Relaxed structures: R-3m KPrO2(10-14) on Aea2 Si2CN4(100)

4 cells of KPrO2(10-14) on 3 of Si2CN4(100), with [04-4-1] along [01-3]; the film is strained by −3.3% and −4.5% in the plane and +3.4% along its normal. The learned potential PET-MAD placed the film on the substrate, for up to three pairs of terminations. DFT then relaxed up to 6 Å on each side of the interface, with the rest of the substrate held and the rest of the film rigid, and the same atoms of each slab alone.

The interface (21 C, 28 K, 84 N, 56 O, 28 Pr and 42 Si atoms), relaxed in r2SCAN+rVV10:
259
Lattice="7.2527 6.9684 0 -7.2527 6.9684 0 0 0 50.4" pbc="T T F"
N -0.733 2.68 6.862
N -3.151 9.649 6.862
N 1.685 9.649 6.862
N -4.987 5.424 7.349
N -0.152 5.425 7.349
N 4.683 5.424 7.349
C -5.122 6.603 7.318
C -0.287 6.603 7.318
C 4.548 6.603 7.318
N -5.366 7.804 7.288
N -0.531 7.804 7.288
N 4.304 7.804 7.288
Si -2.223 2.332 7.356
Si -4.64 9.3 7.356
Si 0.195 9.3 7.356
Si -0.022 3.79 7.878
Si -2.439 10.758 7.878
Si 2.396 10.758 7.878
N -3.172 3.497 8.155
N 1.663 3.497 8.155
N -0.755 10.465 8.155
N -0.738 3.741 9.494
N -3.155 10.709 9.494
N 1.68 10.709 9.494
Si -2.417 4.102 9.613
Si 2.419 4.102 9.613
Si 0.001 11.07 9.613
N -2.688 5.763 9.796
N 2.147 5.763 9.796
N -0.27 12.732 9.796
C -2.635 6.93 10.095
C 2.201 6.93 10.095
C 7.036 6.93 10.095
N -0.228 1.131 10.382
N -2.646 8.1 10.382
N 2.189 8.1 10.382
Si 0.004 2.788 10.721
Si -2.413 9.756 10.721
Si 2.422 9.756 10.721
N -3.163 3.189 10.881
N 1.672 3.189 10.881
N -0.746 10.158 10.881
N -0.737 3.167 12.232
N -3.154 10.136 12.232
N 1.681 10.136 12.232
Si -2.412 2.816 12.386
Si 2.423 2.816 12.386
Si 0.005 9.784 12.386
N -5.109 8.164 12.771
N -0.274 8.164 12.771
N 4.561 8.164 12.771
C -5.077 6.968 12.912
C -0.242 6.968 12.912
C 4.593 6.968 12.912
N -5.109 5.772 13.053
N -0.274 5.772 13.053
N 4.561 5.772 13.053
Si 0.005 4.153 13.438
Si -2.412 11.121 13.438
Si 2.423 11.121 13.438
N -3.154 3.801 13.592
N 1.681 3.801 13.592
N -0.737 10.769 13.592
N -0.737 3.801 14.955
N -3.154 10.769 14.955
N 1.681 10.769 14.955
Si -2.412 4.153 15.11
Si 2.423 4.153 15.11
Si 0.005 11.121 15.11
N -2.692 5.772 15.494
N 2.144 5.772 15.494
N -0.274 12.741 15.494
C -2.66 6.968 15.635
C 2.175 6.968 15.635
C 7.01 6.968 15.635
N -0.274 1.196 15.777
N -2.692 8.164 15.777
N 2.144 8.164 15.777
Si 0.005 2.816 16.161
Si -2.412 9.784 16.161
Si 2.423 9.784 16.161
N -3.154 3.167 16.316
N 1.681 3.167 16.316
N -0.737 10.136 16.316
N -0.737 3.167 17.679
N -3.154 10.136 17.679
N 1.681 10.136 17.679
Si -2.412 2.816 17.833
Si 2.423 2.816 17.833
Si 0.005 9.784 17.833
N -5.109 8.164 18.218
N -0.274 8.164 18.218
N 4.561 8.164 18.218
C -5.077 6.968 18.359
C -0.242 6.968 18.359
C 4.593 6.968 18.359
N -5.109 5.772 18.5
N -0.274 5.772 18.5
N 4.561 5.772 18.5
Si 0.005 4.153 18.885
Si -2.412 11.121 18.885
Si 2.423 11.121 18.885
N -3.154 3.801 19.039
N 1.681 3.801 19.039
N -0.737 10.769 19.039
N -0.742 3.784 20.421
N -3.166 10.759 20.379
N 1.688 10.76 20.398
Si 2.415 4.168 20.55
Si -2.421 4.116 20.572
Si 0.015 11.147 20.553
N 2.189 5.809 20.916
N -2.707 5.744 20.951
N -0.253 12.783 20.957
C -2.668 6.936 21.064
C 2.181 6.989 21.163
C 7.009 7.004 21.182
N -2.701 8.132 21.197
N -0.292 1.214 21.427
N 2.127 8.162 21.435
Si -2.387 9.746 21.526
Si -0.02 2.878 21.713
N 1.664 3.183 21.746
Si 2.405 9.827 21.67
N -0.736 10.129 21.718
N -3.141 3.157 21.813
N -3.165 10.176 23.014
N 1.592 10.338 23.102
Si 2.427 2.878 23.256
N -0.709 3.334 23.274
Si -0.075 9.982 23.333
Si -2.396 2.877 23.382
N 4.884 8.083 23.618
N -5.003 8.193 23.695
N -0.311 8.334 23.833
C -4.783 7.019 23.864
C 4.525 6.993 23.903
C -0.049 7.144 23.878
Si -2.41 11.339 23.95
N 0.132 5.954 23.977
N -4.539 5.867 24.142
N 4.113 5.866 24.251
N -0.892 11.039 24.386
Si 2.466 11.12 24.368
N 1.898 3.804 24.514
Si 0.284 4.265 24.47
N -3.302 3.433 24.644
O 1.495 11.071 25.669
K -2.008 5.864 25.926
O -0.069 4.233 26.055
K -1.366 9.137 26.485
K -1.531 2.276 26.648
Pr 2.226 5.861 26.641
K 5.887 5.856 26.624
Pr 2.144 2.35 26.737
O 0.83 7.667 26.801
Pr 2.459 9.277 26.894
O 0.585 0.677 26.961
O 3.854 4.053 27.091
Pr -5.132 5.926 27.093
O 3.847 7.455 27.123
O -3.594 7.628 27.092
O -3.465 4.269 27.424
O 2.221 5.784 29.043
O 2.215 2.42 29.152
O 2.255 9.319 29.247
K 0.111 4.149 29.396
O -5.088 5.871 29.415
K 0.202 7.543 29.389
Pr 3.862 4.097 29.465
K 0.201 0.699 29.633
Pr 3.834 7.534 29.604
Pr -3.398 7.619 29.611
Pr -3.394 4.117 29.666
K 0.231 11.023 29.833
O -1.853 2.324 29.894
O 5.458 5.834 29.881
O -1.834 5.899 29.946
O -1.804 9.325 29.876
O -3.361 4.115 32.075
O 3.891 4.115 32.075
O -3.361 7.599 32.075
O 3.891 7.599 32.075
Pr -1.752 2.361 32.327
K 1.877 2.357 32.329
K -5.375 5.841 32.329
Pr -1.752 5.845 32.327
K 1.877 5.841 32.329
Pr 5.501 5.845 32.327
Pr -1.752 9.329 32.327
K 1.877 9.325 32.329
O -0.135 0.606 32.58
O -0.135 4.09 32.58
O -0.135 7.574 32.58
O -0.135 11.058 32.58
O -1.647 2.373 34.777
O -1.646 5.857 34.777
O 5.606 5.857 34.777
O -1.647 9.342 34.777
Pr -0.037 0.619 35.03
K -3.66 4.099 35.031
Pr -0.037 4.103 35.03
K 3.592 4.099 35.031
K -3.66 7.583 35.031
Pr -0.037 7.587 35.03
K 3.592 7.583 35.031
Pr -0.037 11.071 35.03
O 1.58 2.348 35.283
O -5.673 5.832 35.283
O 1.58 5.832 35.283
O 1.58 9.316 35.283
O 0.068 0.631 37.48
O 0.068 4.115 37.48
O 0.068 7.599 37.48
O 0.069 11.084 37.48
K -1.945 2.357 37.734
Pr 1.678 2.361 37.733
Pr -5.575 5.845 37.733
K -1.945 5.841 37.734
Pr 1.678 5.845 37.733
K 5.307 5.841 37.734
K -1.945 9.325 37.734
Pr 1.678 9.329 37.733
O -3.958 4.09 37.985
O 3.295 4.09 37.985
O -3.958 7.574 37.985
O 3.295 7.574 37.985
O 1.798 2.357 40.179
O -5.455 5.842 40.179
O 1.798 5.842 40.179
O 1.798 9.326 40.179
K -0.213 0.612 40.476
Pr -3.88 4.098 40.512
K -0.213 4.096 40.476
Pr 3.373 4.098 40.512
Pr -3.88 7.583 40.512
K -0.213 7.58 40.476
Pr 3.373 7.583 40.512
K -0.213 11.065 40.476
O -2.245 2.355 40.786
O -2.245 5.839 40.786
O 5.008 5.839 40.786
O -2.245 9.323 40.786
O -3.701 4.1 42.929
O 3.551 4.1 42.929
O -3.701 7.585 42.929
O 3.551 7.585 42.929
Pr -2.03 2.355 43.161
Pr -2.03 5.839 43.161
Pr 5.222 5.839 43.161
Pr -2.03 9.323 43.161
O -0.522 0.616 43.25
O -0.522 4.101 43.25
O -0.522 7.585 43.25
O -0.522 11.069 43.25
K 1.519 2.353 43.444
K -5.734 5.837 43.444
K 1.519 5.837 43.444
K 1.519 9.322 43.444

The strained slab of R-3m KPrO2(10-14) alone (28 K, 56 O and 28 Pr atoms), relaxed in r2SCAN+rVV10:
112
Lattice="7.2527 6.9684 0 -7.2527 6.9684 0 0 0 30.24" pbc="T T F"
K -1.503 2.366 6.787
K -1.503 5.85 6.787
K 5.75 5.85 6.787
K -1.503 9.334 6.787
O 0.537 0.623 6.947
O 0.537 4.108 6.947
O 0.537 7.592 6.947
O 0.537 11.076 6.947
Pr 2.051 2.366 7.123
Pr -5.202 5.85 7.123
Pr 2.051 5.85 7.123
Pr 2.051 9.334 7.123
O -3.527 4.108 7.277
O 3.726 4.108 7.277
O -3.527 7.592 7.277
O 3.726 7.592 7.277
O 2.236 2.366 9.428
O -5.017 5.85 9.428
O 2.236 5.85 9.428
O 2.236 9.334 9.428
K 0.208 0.623 9.726
Pr -3.361 4.108 9.682
K 0.208 4.107 9.726
Pr 3.892 4.108 9.682
Pr -3.361 7.592 9.682
K 0.208 7.591 9.726
Pr 3.892 7.592 9.682
K 0.208 11.075 9.726
O -1.793 2.366 9.986
O -1.793 5.85 9.986
O 5.46 5.85 9.986
O -1.793 9.334 9.986
O -3.316 4.117 12.164
O 3.937 4.117 12.164
O -3.316 7.601 12.164
O 3.937 7.601 12.164
Pr -1.706 2.362 12.416
K 1.923 2.358 12.418
K -5.33 5.842 12.418
Pr -1.706 5.846 12.416
K 1.923 5.843 12.418
Pr 5.546 5.846 12.416
Pr -1.706 9.331 12.416
K 1.923 9.327 12.418
O -0.09 0.607 12.669
O -0.09 4.091 12.669
O -0.09 7.576 12.669
O -0.09 11.06 12.669
O -1.601 2.375 14.866
O -1.601 5.859 14.866
O 5.652 5.859 14.866
O -1.601 9.343 14.866
Pr 0.008 0.62 15.119
K -3.615 4.1 15.12
Pr 0.009 4.104 15.119
K 3.638 4.1 15.12
K -3.615 7.585 15.12
Pr 0.008 7.588 15.119
K 3.638 7.585 15.12
Pr 0.008 11.073 15.119
O 1.625 2.349 15.372
O -5.628 5.833 15.372
O 1.625 5.833 15.372
O 1.625 9.318 15.372
O 0.114 0.632 17.569
O 0.114 4.117 17.569
O 0.114 7.601 17.569
O 0.114 11.085 17.569
K -1.9 2.358 17.823
Pr 1.724 2.362 17.822
Pr -5.529 5.846 17.822
K -1.9 5.843 17.823
Pr 1.723 5.846 17.822
K 5.353 5.843 17.823
K -1.9 9.327 17.823
Pr 1.724 9.331 17.822
O -3.913 4.091 18.074
O 3.34 4.091 18.074
O -3.913 7.576 18.074
O 3.34 7.576 18.074
O 1.843 2.359 20.268
O -5.41 5.843 20.268
O 1.843 5.843 20.268
O 1.843 9.327 20.268
K -0.168 0.613 20.565
Pr -3.834 4.1 20.601
K -0.168 4.098 20.565
Pr 3.418 4.1 20.601
Pr -3.834 7.584 20.601
K -0.168 7.582 20.565
Pr 3.419 7.584 20.601
K -0.168 11.066 20.565
O -2.199 2.356 20.875
O -2.199 5.84 20.875
O 5.053 5.84 20.875
O -2.199 9.324 20.875
O -3.656 4.102 23.018
O 3.597 4.102 23.018
O -3.656 7.586 23.018
O 3.597 7.586 23.018
Pr -1.985 2.356 23.25
Pr -1.985 5.841 23.25
Pr 5.268 5.841 23.25
Pr -1.985 9.325 23.25
O -0.477 0.618 23.34
O -0.477 4.102 23.34
O -0.477 7.586 23.34
O -0.477 11.07 23.34
K 1.564 2.355 23.533
K -5.689 5.839 23.533
K 1.564 5.839 23.533
K 1.564 9.323 23.533
